Relaxed point defects in LiGe2N3 (Imm2)

Each is one defect in a periodic cell, named by the atoms that it adds and removes. Nearby atoms may have rearranged, and its site needn't be the most stable one. Unless it was free, the lattice is the bulk crystal's, which may come from another functional.

N in place of one Ge atom (Ge23Li12N37, charge -2, atomic moments summing to 0.7 μB), loosely relaxed in r2SCAN:
72
Lattice="4.6271 -4.7284 -6.7686 4.6271 -4.7284 6.7686 -3.0848 -9.4568 0" pbc="T T T"
N 4.615 -6.403 -5.637
N 1.489 -12.128 -5.509
Ge 3.096 -12.529 -4.554
Ge 3.072 -15.709 -4.537
Li 3.214 -9.491 -4.498
Ge 3.088 -6.308 -4.53
Ge 3.064 -3.181 -4.459
N 3.037 -14.114 -3.677
N 3.089 -4.764 -3.577
N 6.13 -7.796 -3.44
N 3.123 -11.152 -3.265
N 3.112 -7.766 -3.33
N -0.019 -11.188 -3.247
Li 4.61 -14.182 -2.381
Li 1.581 -14.21 -2.316
Ge 1.551 -7.913 -2.258
Li 1.534 -4.75 -2.313
Ge -1.562 -10.964 -2.204
Ge 1.551 -10.981 -2.223
Ge 4.668 -11.01 -2.2
Ge 4.667 -7.91 -2.245
N 4.473 -15.804 -1.373
N 4.655 -9.457 -1.277
N -1.552 -9.423 -1.275
N 1.555 -9.443 -1.277
N 7.711 -9.441 -1.333
N 1.546 -12.48 -1.076
N 4.64 -12.532 -1.064
N 4.663 -6.451 -1.061
N 1.593 -6.435 -1.09
N 1.539 -3.019 -1.069
Li 6.143 -18.733 -0.077
Ge -0.043 -6.235 -0.087
Ge 3.27 -15.723 -0.047
Ge 6.159 -12.883 0.019
Ge 3.085 -12.68 0.009
Li 6.202 -9.483 -0.045
Li -0.006 -9.421 -0.037
Li 3.104 -9.449 -0.036
Ge 3.128 -6.268 -0.025
Ge -0.006 -3.2 0.005
Ge 3.086 -3.205 0.009
N 5.576 -15.558 0.918
N 0.038 -4.728 0.946
N 3.101 -14.198 0.951
N 3.11 -4.74 0.953
N 6.292 -14.43 1.118
N 6.188 -11.325 1.16
N 0.006 -11.167 1.166
N 3.096 -11.179 1.159
N 0.018 -7.686 1.158
N 3.101 -7.733 1.177
N 6.2 -7.746 1.178
Li 1.571 -14.204 2.205
Ge 4.646 -11.056 2.243
Ge 1.546 -7.907 2.23
Ge 4.648 -7.932 2.233
Li 1.558 -4.754 2.184
Li 4.576 -14.259 2.257
Ge 1.553 -11.009 2.26
N 4.655 -9.489 3.154
N 1.546 -9.447 3.162
N 1.566 -12.503 3.399
N 4.653 -12.54 3.401
N 1.552 -6.454 3.447
N 4.629 -6.473 3.457
Li 3.071 -9.506 4.451
Ge 3.082 -6.278 4.54
Ge 3.075 -3.142 4.482
Ge 3.09 -12.571 4.564
N 3.179 -11.096 5.585
N 3.071 -7.794 5.701

N in place of one Ge atom (Ge23Li12N37, charge -4, atomic moments summing to 0.7 μB), loosely relaxed in r2SCAN:
72
Lattice="4.6271 -4.7284 -6.7686 4.6271 -4.7284 6.7686 -3.0848 -9.4568 0" pbc="T T T"
N 1.623 -12.844 -5.573
N 4.631 -6.458 -5.592
Ge 3.074 -12.719 -4.554
Ge 0.139 -12.648 -4.552
Ge 3.088 -15.731 -4.494
Li 3.086 -9.502 -4.54
Ge 3.093 -6.24 -4.502
N 3.191 -14.222 -3.518
N 3.078 -4.737 -3.503
N 3.087 -11.194 -3.356
N 6.139 -7.832 -3.43
N 3.105 -7.752 -3.341
N -0.011 -11.234 -3.246
Li 1.614 -14.217 -2.291
Li 4.719 -14.183 -2.318
Ge 1.548 -10.98 -2.27
Ge 4.629 -10.996 -2.276
Ge 1.55 -7.895 -2.268
Li 1.535 -4.738 -2.299
Ge -1.544 -11.004 -2.235
Ge 4.666 -7.883 -2.241
N 4.529 -15.8 -1.368
N 7.724 -9.44 -1.368
N 4.65 -9.456 -1.323
N -1.521 -9.449 -1.329
N 1.568 -9.441 -1.311
N 4.609 -12.459 -1.112
N 1.543 -12.447 -1.086
N 1.583 -6.443 -1.066
N 1.532 -3.026 -1.054
N 4.706 -6.442 -1.046
Li 6.224 -9.456 -0.078
Li -0.001 -9.442 -0.062
Li 3.118 -9.436 -0.067
Ge -0.066 -6.278 -0.051
Ge 3.435 -15.664 0.043
Ge 6.174 -12.815 0
Ge 3.092 -12.621 -0.015
Ge 3.156 -6.265 -0.044
Ge -0.024 -3.207 0.007
Ge 3.092 -3.197 -0.003
N 2.969 -14.119 0.938
N -0.045 -4.747 0.948
N 3.051 -4.737 0.938
N 5.267 -15.351 1.077
N 6.204 -11.186 1.149
N 0.017 -11.17 1.17
N 3.109 -11.131 1.158
N 0.033 -7.75 1.164
N 3.137 -7.73 1.162
N 6.262 -7.747 1.164
N 5.99 -14.348 1.339
Ge 4.669 -11.001 2.24
Ge 1.574 -7.911 2.213
Ge 4.713 -7.913 2.203
Li 1.504 -4.753 2.166
Li 4.587 -4.713 2.19
Ge 1.567 -10.994 2.261
Li 4.353 -14.174 2.384
N 1.602 -9.437 3.165
N 4.655 -9.442 3.17
N 1.568 -12.492 3.395
N 4.636 -12.47 3.422
N 1.554 -6.443 3.407
N 4.666 -6.431 3.388
Ge -0.005 -12.586 4.495
Li 3.093 -9.47 4.474
Ge 3.11 -6.25 4.478
Ge 3.071 -12.558 4.583
N 3.177 -11.081 5.594
N 3.134 -7.711 5.635
Li 4.634 -4.746 6.659

Li in place of one N atom (Ge24Li13N35, charge +2), loosely relaxed in r2SCAN:
72
Lattice="4.6271 -4.7284 -6.7686 4.6271 -4.7284 6.7686 -3.0848 -9.4568 0" pbc="T T T"
N 1.507 -12.272 -5.602
N 4.591 -6.443 -5.63
Li 2.564 -9.426 -4.719
Ge 3.041 -15.701 -4.546
Ge 3.056 -12.592 -4.544
Ge 3.062 -6.309 -4.543
Li 4.439 -9.469 -3.966
N 3.015 -14.144 -3.623
N 3.055 -4.746 -3.638
N 3.075 -11.092 -3.355
N 6.103 -7.754 -3.359
N -0.031 -11.18 -3.32
N 3.075 -7.806 -3.347
Li 4.548 -14.19 -2.383
Li 1.524 -4.732 -2.356
Li 4.58 -4.71 -2.349
Ge 1.516 -10.976 -2.24
Ge 4.604 -11.037 -2.18
Ge 1.51 -7.92 -2.235
Ge 4.605 -7.881 -2.178
N -1.584 -9.458 -1.303
N 4.604 -9.463 -1.286
N 7.677 -9.454 -1.319
N 1.511 -9.449 -1.281
N 4.572 -15.871 -1.138
N 1.52 -12.477 -1.105
N 4.574 -12.543 -1.099
N 1.514 -6.41 -1.094
N 4.599 -6.399 -1.077
N 1.505 -3.042 -1.094
Ge 6.123 -15.597 -0.123
Ge 6.142 -12.817 -0.103
Ge 3.065 -15.727 -0.011
Ge 3.035 -12.662 -0.003
Li 3.047 -9.456 -0.031
Li 6.159 -9.506 -0.046
Li -0.043 -9.448 -0.049
Ge -0.042 -6.263 -0.034
Ge 3.052 -6.253 -0.007
Ge -0.046 -3.176 -0.04
Ge 3.058 -3.169 -0.029
N 3.163 -14.196 0.943
N -0.196 -4.718 0.936
N 3.128 -4.708 0.906
N 6.139 -7.746 1.149
N 6.146 -11.393 1.168
N -0.036 -11.166 1.164
N 3.05 -11.189 1.159
N -0.033 -7.717 1.15
N 3.048 -7.724 1.165
Li 1.762 -4.702 2.149
Li 1.551 -14.192 2.185
Ge 1.507 -10.979 2.24
Ge 4.595 -11.047 2.226
Ge 1.503 -7.91 2.234
Ge 4.596 -7.937 2.23
Ge 7.673 -7.903 2.232
Li 4.342 -14.207 2.409
N 4.632 -9.495 3.139
N 1.508 -9.44 3.191
N 1.509 -12.47 3.408
N 4.598 -12.498 3.439
N 4.591 -6.457 3.42
N 1.471 -6.396 3.406
Li 3.094 -9.462 4.379
Ge 3.031 -12.656 4.508
Ge 3.041 -6.254 4.485
Ge 6.119 -6.273 4.521
Ge 3.053 -3.2 4.482
N 3.06 -11.138 5.64
N 3.052 -7.77 5.627
Li 1.501 -14.14 6.706

Li in place of one N atom (Ge24Li13N35, charge -2), loosely relaxed in r2SCAN:
72
Lattice="4.6271 -4.7284 -6.7686 4.6271 -4.7284 6.7686 -3.0848 -9.4568 0" pbc="T T T"
N 4.616 -6.422 -5.57
Ge 2.985 -12.75 -4.636
Li 1.552 -10.892 -4.557
Li 3.198 -9.403 -4.587
Ge 3.182 -3.303 -4.624
Ge 3.08 -15.736 -4.468
Ge 3.071 -6.277 -4.462
N 3.166 -14.233 -3.508
N 2.996 -4.785 -3.48
N 6.142 -7.818 -3.364
N 0.03 -11.156 -3.294
N 3.06 -11.161 -3.281
N 3.088 -7.803 -3.328
Li 4.661 -14.161 -2.31
Ge 7.683 -7.895 -2.256
Li 1.494 -4.72 -2.28
Li 4.633 -4.736 -2.333
Ge -1.517 -10.96 -2.244
Ge 4.605 -11.002 -2.234
Ge 1.545 -7.932 -2.235
Ge 4.627 -7.946 -2.236
Ge 1.542 -11.002 -2.145
N 4.639 -9.469 -1.262
N -1.549 -9.418 -1.28
N 7.715 -9.426 -1.281
N 4.529 -15.812 -1.212
N 1.542 -9.44 -1.227
N 4.63 -12.485 -1.053
N 1.558 -6.438 -1.089
N 4.613 -6.448 -1.091
N 1.545 -2.987 -1.061
N 1.539 -12.5 -1.029
Ge 6.165 -15.979 -0.052
Li 6.164 -18.79 0.003
Ge 3.092 -15.755 -0.01
Ge 3.092 -12.679 0.024
Ge 6.17 -12.717 0.033
Li 6.174 -9.457 -0.014
Li -0.014 -9.429 -0.004
Li 3.102 -9.444 -0.003
Ge -0.009 -6.28 -0.011
Ge 3.086 -6.279 -0.004
Ge -0.001 -3.172 0.012
Ge 3.072 -3.21 0.031
N 6.175 -14.28 0.93
N 0.037 -4.723 0.93
N 3.051 -14.214 0.958
N 3.081 -4.751 0.966
N -0.004 -11.187 1.196
N 3.09 -11.187 1.193
N 6.175 -11.203 1.189
N 6.095 -7.754 1.179
N 0.082 -7.735 1.175
N 3.09 -7.728 1.197
Li 4.535 -14.129 2.185
Li 1.538 -4.765 2.207
Li 4.615 -4.743 2.223
Ge 1.541 -10.983 2.274
Ge 4.639 -10.984 2.27
Ge 1.549 -7.906 2.258
Ge 4.627 -7.904 2.265
N 1.573 -9.444 3.209
N 4.611 -9.448 3.211
N 1.54 -12.475 3.435
N 4.651 -12.5 3.411
N 1.54 -6.442 3.471
N 4.626 -6.433 3.474
Ge 3.103 -12.612 4.517
Li 3.092 -9.422 4.456
Ge 3.078 -6.242 4.549
N 3.181 -11.071 5.558
N 3.08 -7.733 5.712

Li in place of one N atom (Ge24Li13N35, charge -4), loosely relaxed in r2SCAN:
72
Lattice="4.6271 -4.7284 -6.7686 4.6271 -4.7284 6.7686 -3.0848 -9.4568 0" pbc="T T T"
N 4.624 -6.537 -5.558
Ge 3.401 -3.511 -4.96
Ge 2.779 -12.935 -4.876
Li 3.187 -9.415 -4.568
Ge 3.071 -15.741 -4.465
Ge 3.086 -6.254 -4.465
Li 1.523 -10.895 -4.437
N 3.155 -14.237 -3.509
N 3.019 -4.758 -3.494
N 3.086 -7.796 -3.314
N 6.145 -7.827 -3.349
N 0.067 -10.979 -3.213
N 3.039 -11.034 -3.219
Li 1.543 -14.118 -2.365
Li 4.645 -14.157 -2.314
Ge -1.477 -10.953 -2.265
Li 1.529 -4.69 -2.316
Ge 4.573 -10.97 -2.232
Ge 1.554 -7.911 -2.206
Ge 4.625 -7.937 -2.22
Ge 7.69 -7.902 -2.243
Ge 1.543 -10.91 -2.095
N 7.711 -9.467 -1.337
N -1.587 -9.427 -1.285
N 4.545 -15.822 -1.188
N 4.679 -9.447 -1.223
N 4.632 -12.469 -1.05
N 1.553 -9.361 -1.12
N 1.555 -6.393 -1.089
N 4.606 -6.414 -1.096
N 1.549 -2.994 -1.068
N 1.546 -12.459 -1.011
Ge 3.092 -15.751 -0.005
Ge 3.097 -12.664 0.025
Ge 6.17 -12.711 0.042
Li 6.24 -9.451 -0.006
Li -0.073 -9.42 0.009
Li 3.135 -9.413 0.03
Ge -0.022 -6.31 -0.005
Ge 3.082 -6.268 0.001
Ge 0.003 -3.225 0.001
Ge 3.076 -3.202 0.024
Ge 6.15 -16.024 0.066
N 0.033 -4.762 0.935
N 6.174 -14.253 0.955
N 3.053 -14.2 0.959
N 3.084 -4.738 0.975
N 6.105 -7.756 1.135
N -0.003 -11.191 1.2
N 3.097 -11.178 1.206
N 6.175 -11.19 1.19
N 0.036 -7.756 1.163
N 3.083 -7.71 1.214
Li 4.538 -14.128 2.213
Ge 1.502 -7.901 2.242
Ge 4.667 -7.899 2.242
Li 1.531 -4.767 2.214
Li 4.623 -4.741 2.23
Ge 1.537 -10.98 2.275
Ge 4.653 -10.981 2.283
N 1.568 -9.439 3.203
N 4.609 -9.436 3.207
N 1.542 -12.47 3.436
N 4.653 -12.477 3.441
N 1.515 -6.452 3.463
N 4.647 -6.443 3.458
Ge 3.093 -12.616 4.545
Li 3.083 -9.433 4.455
Ge 3.08 -6.274 4.505
N 3.159 -11.075 5.579
N 3.081 -7.747 5.701
Li 4.603 -4.823 6.697

Li in place of one N atom (Ge24Li13N35, charge +1, atomic moments summing to 0.7 μB), loosely relaxed in r2SCAN:
72
Lattice="4.6271 -4.7284 -6.7686 4.6271 -4.7284 6.7686 -3.0848 -9.4568 0" pbc="T T T"
N 1.508 -12.53 -5.606
N 4.589 -6.444 -5.611
Li 2.545 -9.456 -4.88
Ge 3.043 -15.716 -4.533
Ge 3.05 -12.663 -4.53
Ge 3.049 -6.26 -4.528
Li 4.383 -9.489 -3.992
N 3.061 -14.19 -3.561
N 3.056 -4.748 -3.542
N -0.02 -11.18 -3.354
N 3.072 -11.12 -3.382
N 3.066 -7.803 -3.382
N 6.108 -7.774 -3.37
Li 4.604 -14.2 -2.316
Ge 1.521 -10.981 -2.268
Ge 1.51 -7.923 -2.267
Li 1.499 -4.726 -2.322
Li 4.607 -4.718 -2.313
Ge 4.604 -11.045 -2.191
Ge 4.599 -7.88 -2.209
N -1.57 -9.462 -1.334
N 1.509 -9.452 -1.31
N 4.587 -9.457 -1.318
N 7.676 -9.451 -1.327
N 4.592 -15.906 -1.11
N 1.529 -12.462 -1.103
N 4.598 -12.511 -1.072
N 1.511 -6.43 -1.1
N 4.604 -6.417 -1.077
N 1.504 -3.022 -1.099
Li -0.043 -9.453 -0.067
Li 6.147 -9.452 -0.068
Ge 3.079 -15.735 -0.009
Ge 6.131 -15.697 0.005
Ge 6.152 -12.7 0.035
Ge 3.054 -12.646 -0.002
Li 3.043 -9.451 -0.049
Ge -0.055 -6.284 -0.042
Ge 3.05 -6.259 -0.019
Ge -0.056 -3.167 -0.044
Ge 3.059 -3.164 -0.039
N 3.13 -14.191 0.932
N -0.154 -4.726 0.914
N 3.116 -4.708 0.89
N -0.039 -11.166 1.159
N 3.052 -11.167 1.165
N 6.136 -11.117 1.16
N -0.039 -7.738 1.153
N 3.046 -7.724 1.162
N 6.139 -7.748 1.17
Li 1.546 -14.181 2.173
Ge 1.505 -10.976 2.237
Ge 4.596 -10.973 2.241
Ge 7.682 -7.953 2.249
Ge 1.498 -7.912 2.233
Ge 4.589 -7.92 2.242
Li 1.753 -4.708 2.15
Li 4.41 -14.197 2.328
N 1.505 -9.44 3.188
N 4.583 -9.447 3.204
N 1.505 -12.47 3.395
N 4.607 -12.48 3.401
N 1.472 -6.396 3.396
N 4.59 -6.429 3.403
Li 3.036 -9.451 4.443
Ge 3.04 -12.654 4.486
Ge 3.042 -6.25 4.485
Ge 6.127 -6.27 4.491
Ge 3.056 -3.195 4.487
N 3.048 -11.179 5.648
N 3.04 -7.73 5.646
Li 4.593 -4.731 6.684

Li in place of one N atom (Ge24Li13N35, charge -3, atomic moments summing to 0.5 μB), loosely relaxed in r2SCAN:
72
Lattice="4.6271 -4.7284 -6.7686 4.6271 -4.7284 6.7686 -3.0848 -9.4568 0" pbc="T T T"
N 4.625 -6.474 -5.565
Ge 3.305 -3.421 -4.81
Ge 2.891 -12.791 -4.696
Li 3.2 -9.401 -4.583
Ge 3.078 -15.729 -4.467
Li 1.524 -10.841 -4.496
Ge 3.081 -6.246 -4.464
N 3.168 -14.23 -3.499
N 3.013 -4.766 -3.462
N 6.144 -7.814 -3.359
N 0.044 -11.108 -3.279
N 3.053 -11.138 -3.272
N 3.087 -7.795 -3.33
Li 1.549 -14.169 -2.333
Li 4.663 -14.162 -2.302
Ge -1.494 -10.963 -2.259
Li 1.508 -4.708 -2.289
Ge 4.592 -10.99 -2.241
Ge 1.55 -7.928 -2.23
Ge 4.625 -7.937 -2.234
Ge 7.687 -7.894 -2.249
Ge 1.534 -10.98 -2.137
N 4.654 -9.46 -1.257
N -1.564 -9.428 -1.28
N 7.71 -9.445 -1.315
N 4.539 -15.818 -1.194
N 1.551 -9.419 -1.199
N 4.633 -12.472 -1.053
N 1.553 -6.429 -1.086
N 4.608 -6.434 -1.093
N 1.547 -2.993 -1.063
N 1.544 -12.486 -1.019
Ge 6.151 -16.002 0.031
Ge 3.091 -15.754 -0.005
Ge 3.097 -12.669 0.024
Ge 6.173 -12.696 0.04
Li -0.036 -9.429 -0.001
Li 3.116 -9.434 0.003
Li 6.207 -9.446 -0.014
Ge -0.019 -6.299 -0.007
Ge 3.082 -6.278 -0.002
Ge 0.002 -3.197 0.007
Ge 3.074 -3.208 0.028
N 6.172 -14.243 0.944
N 0.038 -4.744 0.931
N 3.047 -14.205 0.956
N 3.081 -4.748 0.97
N -0.002 -11.188 1.198
N 3.095 -11.179 1.198
N 6.175 -11.177 1.191
N 0.052 -7.75 1.176
N 6.099 -7.753 1.159
N 3.086 -7.727 1.203
Li 4.519 -14.124 2.198
Ge 1.527 -7.909 2.249
Li 1.538 -4.763 2.209
Li 4.617 -4.743 2.224
Ge 1.542 -10.984 2.275
Ge 4.646 -10.979 2.278
Ge 4.648 -7.902 2.254
N 1.573 -9.445 3.208
N 4.608 -9.44 3.214
N 1.541 -12.474 3.436
N 4.647 -12.488 3.426
N 1.53 -6.45 3.462
N 4.637 -6.438 3.464
Ge 3.094 -12.615 4.538
Li 3.086 -9.429 4.463
Ge 3.082 -6.257 4.524
N 3.162 -11.077 5.578
N 3.082 -7.734 5.707
Li 4.599 -4.728 6.733

Li in place of one Ge atom (Ge23Li13N36, charge -2, atomic moments summing to 0.7 μB), loosely relaxed in r2SCAN:
72
Lattice="4.6271 -4.7284 -6.7686 4.6271 -4.7284 6.7686 -3.0848 -9.4568 0" pbc="T T T"
N 1.538 -12.55 -5.56
N 4.62 -6.431 -5.58
Ge 3.079 -15.725 -4.484
Ge 3.028 -12.676 -4.53
Li 3.032 -9.489 -4.509
Ge 3.08 -6.243 -4.488
Ge 3.139 -3.215 -4.521
N 3.123 -14.201 -3.523
N 3.059 -4.737 -3.498
N 6.146 -7.793 -3.372
N 0.007 -11.192 -3.304
N 3.082 -11.187 -3.311
N 3.081 -7.747 -3.328
Li 1.559 -14.201 -2.287
Li 4.666 -14.219 -2.264
Ge 4.626 -10.988 -2.255
Ge 4.631 -7.907 -2.252
Li 1.516 -4.738 -2.276
Ge 4.62 -17.328 -2.23
Ge -1.537 -10.989 -2.247
Ge 1.545 -10.999 -2.237
Ge 1.54 -7.909 -2.24
N -1.535 -9.454 -1.312
N 1.548 -9.455 -1.288
N 4.629 -9.451 -1.3
N 7.712 -9.448 -1.32
N 4.558 -15.867 -1.164
N 4.631 -12.453 -1.067
N 4.621 -6.446 -1.055
N 1.539 -3.015 -1.057
N 1.547 -12.477 -1.05
N 1.554 -6.444 -1.049
Li 6.171 -15.775 -0.06
Li 6.189 -9.422 -0.052
Ge 3.16 -15.743 -0.037
Ge 3.1 -12.66 0.019
Ge 6.18 -12.604 0.003
Li 3.092 -9.453 -0.038
Li -0.015 -9.442 -0.04
Ge -0.072 -6.281 -0.035
Ge 3.089 -6.273 0.008
Ge -0.012 -3.186 0.02
Ge 3.082 -3.196 0.026
N 3.158 -14.201 0.958
N 6.182 -14.135 0.952
N -0.073 -4.735 0.953
N 3.088 -4.736 0.973
N 0 -11.166 1.189
N 3.093 -11.172 1.186
N 6.177 -11.09 1.17
N -0.015 -7.739 1.191
N 3.087 -7.745 1.193
N 6.185 -7.74 1.197
Li 1.583 -14.189 2.218
Ge 1.523 -7.923 2.25
Li 1.509 -4.741 2.203
Li 4.695 -14.231 2.252
Ge 1.547 -11.005 2.28
Ge 4.639 -10.994 2.274
Ge 4.645 -7.926 2.255
N 1.554 -9.454 3.201
N 4.617 -9.453 3.22
N 1.549 -12.495 3.427
N 4.657 -12.508 3.404
N 1.54 -6.443 3.432
N 4.635 -6.448 3.438
Ge 3.097 -12.601 4.547
Li 3.061 -9.484 4.499
Ge 3.086 -6.244 4.505
N 3.16 -11.134 5.604
N 3.094 -7.719 5.689
Li 1.541 -14.112 6.717

Ge in place of one N atom (Ge25Li12N35, charge +1), loosely relaxed in r2SCAN:
72
Lattice="4.6271 -4.7284 -6.7686 4.6271 -4.7284 6.7686 -3.0848 -9.4568 0" pbc="T T T"
N 1.528 -12.655 -5.619
N 4.603 -6.447 -5.603
Ge 3.069 -12.703 -4.53
Ge 3.065 -6.223 -4.522
Ge 3.082 -3.243 -4.501
Li 3.268 -9.436 -4.332
N 3.1 -14.215 -3.548
N 3.08 -4.741 -3.507
N 3.052 -11.191 -3.385
N 6.134 -7.77 -3.412
N -0.044 -11.273 -3.266
N 3.06 -7.698 -3.335
Li 1.556 -14.178 -2.306
Li 4.656 -14.188 -2.317
Ge 1.532 -11.001 -2.275
Ge 4.613 -10.934 -2.345
Ge 1.515 -7.913 -2.266
Ge 4.622 -7.866 -2.284
Li 1.526 -4.741 -2.288
Ge 1.501 -1.625 -2.198
N -1.534 -9.475 -1.362
N 7.701 -9.473 -1.363
N 4.611 -9.415 -1.366
N 1.534 -9.462 -1.333
N 4.609 -15.987 -1.18
N 4.616 -12.374 -1.174
N 1.567 -12.488 -1.066
N 1.527 -6.439 -1.062
N 4.65 -6.398 -1.073
N 1.516 -3.07 -1.026
Ge 6.118 -15.9 -0.051
Ge 3.138 -15.764 -0.05
Ge 6.149 -12.454 -0.086
Li -0.005 -9.466 -0.079
Li 3.085 -9.442 -0.089
Li 6.162 -9.387 -0.108
Ge 3.14 -12.574 -0.048
Ge -0.026 -6.29 0.008
Ge 3.083 -6.271 -0.01
Ge -0.049 -3.202 0.017
Ge 3.097 -3.198 0.005
N 3.481 -14.17 0.893
N -0.138 -4.748 0.958
N 3.141 -4.738 0.951
N 6.164 -10.983 1.142
N -0.003 -11.167 1.154
N 3.096 -11.152 1.167
N -0.014 -7.774 1.16
N 3.089 -7.751 1.152
N 6.18 -7.722 1.172
Ge 5.615 -14.166 1.372
Ge -1.556 -10.991 2.227
Ge 1.54 -10.983 2.231
Ge 1.537 -7.94 2.226
Ge 4.626 -7.915 2.235
Li 1.526 -4.737 2.152
Li 4.61 -4.74 2.195
Ge 4.628 -10.927 2.259
Li 3.941 -14.208 2.851
N 1.552 -9.462 3.195
N 4.615 -9.411 3.232
N 1.547 -12.496 3.374
N 1.538 -6.432 3.365
N 4.646 -6.428 3.401
N 4.58 -12.375 3.476
Ge 3.077 -6.261 4.444
Ge 3.053 -3.248 4.409
Ge 3.038 -12.617 4.531
Li 3.058 -9.448 4.475
N 3.087 -7.713 5.648
N 3.059 -11.182 5.702
Li 4.605 -4.798 6.668

Ge in place of one N atom (Ge25Li12N35, charge +3), loosely relaxed in r2SCAN:
72
Lattice="4.6271 -4.7284 -6.7686 4.6271 -4.7284 6.7686 -3.0848 -9.4568 0" pbc="T T T"
N 1.498 -12.721 -5.565
N 4.591 -6.458 -5.575
Ge 2.42 -9.483 -5.474
Ge 3.062 -15.717 -4.511
Ge 3.061 -12.729 -4.5
Ge 3.058 -6.221 -4.491
Ge 3.034 -3.266 -4.474
Li 4.286 -9.429 -3.974
N 3.092 -14.218 -3.496
N 3.066 -4.758 -3.459
N 3.052 -11.125 -3.415
N 3.059 -7.806 -3.404
N 6.113 -7.769 -3.355
N -0.013 -11.202 -3.349
Li 1.544 -14.176 -2.266
Li 4.654 -14.205 -2.263
Ge 1.512 -10.983 -2.259
Ge 1.507 -7.935 -2.279
Li 1.492 -4.729 -2.289
Ge 4.616 -11.026 -2.22
Ge 4.618 -7.867 -2.191
N -1.569 -9.474 -1.353
N 1.509 -9.45 -1.316
N 4.577 -9.456 -1.334
N 7.671 -9.441 -1.332
N 4.635 -15.922 -1.053
N 1.55 -12.457 -1.087
N 1.517 -6.437 -1.099
N 4.62 -6.413 -1.054
N 1.508 -3.029 -1.09
N 4.632 -12.476 -1.041
Li -0.045 -9.475 -0.075
Li 3.038 -9.446 -0.052
Li 6.141 -9.361 -0.073
Ge -0.04 -6.385 -0.075
Ge -0.039 -3.098 -0.067
Ge 6.174 -16.055 -0.008
Ge 3.091 -15.732 0.028
Ge 3.064 -12.62 0.025
Ge 6.182 -12.35 0.01
Ge 3.057 -6.264 -0.006
Ge 3.071 -3.16 -0.027
N 3.174 -14.175 0.94
N -0.319 -4.743 0.851
N 3.067 -4.709 0.897
N -0.041 -11.158 1.161
N 3.06 -11.14 1.178
N 6.131 -10.941 1.196
N -0.044 -7.764 1.169
N 3.048 -7.732 1.163
N 6.145 -7.745 1.196
Li 1.544 -14.171 2.153
Ge 1.503 -10.962 2.236
Ge 1.511 -7.928 2.237
Li 1.78 -4.707 2.232
Ge 4.575 -10.914 2.277
Ge 4.583 -7.916 2.25
Li 4.387 -14.205 2.39
N 1.507 -9.441 3.205
N 4.572 -9.411 3.261
N 1.5 -12.471 3.377
N 4.623 -12.464 3.377
N 1.474 -6.395 3.378
N 4.601 -6.41 3.383
Ge 3.047 -12.698 4.422
Ge 3.057 -6.206 4.433
Li 3.01 -9.443 4.464
Ge 6.131 -6.282 4.478
Ge 3.065 -3.193 4.476
N 3.053 -11.247 5.632
N 3.049 -7.665 5.638
Li 4.594 -4.819 6.672

Ge in place of one N atom (Ge25Li12N35, charge +5), loosely relaxed in r2SCAN:
72
Lattice="4.6271 -4.7284 -6.7686 4.6271 -4.7284 6.7686 -3.0848 -9.4568 0" pbc="T T T"
N 4.632 -6.311 -5.625
Li 3.058 -9.433 -4.505
Ge 3.058 -6.248 -4.48
Ge 3.312 -12.67 -4.319
N 3.023 -14.204 -3.511
N 3.135 -4.696 -3.523
N 0.039 -11.102 -3.346
N 3.078 -11.138 -3.335
N 3.094 -7.701 -3.321
N 6.165 -7.737 -3.309
Ge 4.623 -17.316 -2.267
Li 4.608 -14.113 -2.26
Li 1.533 -14.151 -2.216
Ge 1.57 -10.973 -2.204
Ge 4.628 -10.935 -2.216
Ge 1.544 -7.888 -2.235
Ge 4.615 -7.868 -2.218
Li 1.524 -4.716 -2.223
N 1.523 -9.428 -1.3
N 4.645 -9.41 -1.286
N -1.629 -9.412 -1.2
N 7.8 -9.406 -1.185
N 1.545 -12.443 -1.055
N 4.625 -12.42 -1.058
N 4.607 -15.883 -1.043
N 1.535 -6.425 -1.041
N 4.622 -6.4 -1.047
N 1.524 -2.944 -1.032
Ge 6.166 -15.37 -0.252
Ge 3.044 -15.64 0.043
Ge 0.019 -12.618 0.037
Ge 3.08 -12.595 0.041
Ge 6.153 -12.522 0.029
Li 0.066 -9.458 -0.004
Li 3.081 -9.421 -0.03
Li 6.098 -9.409 0.007
Ge 3.081 -6.22 0.03
Ge 0.006 -3.352 0.044
Ge 6.178 -18.44 0.148
Ge 0.032 -6.294 0.059
N 3.106 -14.127 0.994
N 6.195 -14.1 0.967
N 3.068 -4.689 0.981
N -0.013 -4.785 1.064
N 0.013 -11.13 1.205
N 3.082 -11.114 1.211
N 6.157 -11.095 1.227
N 0.036 -7.774 1.217
N 3.087 -7.712 1.198
N 6.13 -7.697 1.186
Li 1.537 -14.131 2.204
Li 4.639 -14.117 2.207
Li 1.564 -4.708 2.242
Ge -1.501 -11.004 2.275
Ge 1.552 -10.951 2.282
Ge 4.601 -10.943 2.297
Ge 1.599 -7.924 2.299
Ge 4.586 -7.896 2.287
Ge 7.487 -7.914 2.397
N 1.53 -9.435 3.285
N 4.662 -9.409 3.258
N 1.525 -6.39 3.441
N 4.622 -12.451 3.462
N 1.539 -12.446 3.466
N 4.628 -6.379 3.472
Ge 3.137 -15.715 4.47
Ge 3.089 -12.593 4.492
Li 3.127 -9.39 4.459
Ge 3.029 -6.257 4.468
N 3.101 -11.178 5.745
N 3.112 -7.665 5.747
Li 4.634 -6.128 5.968
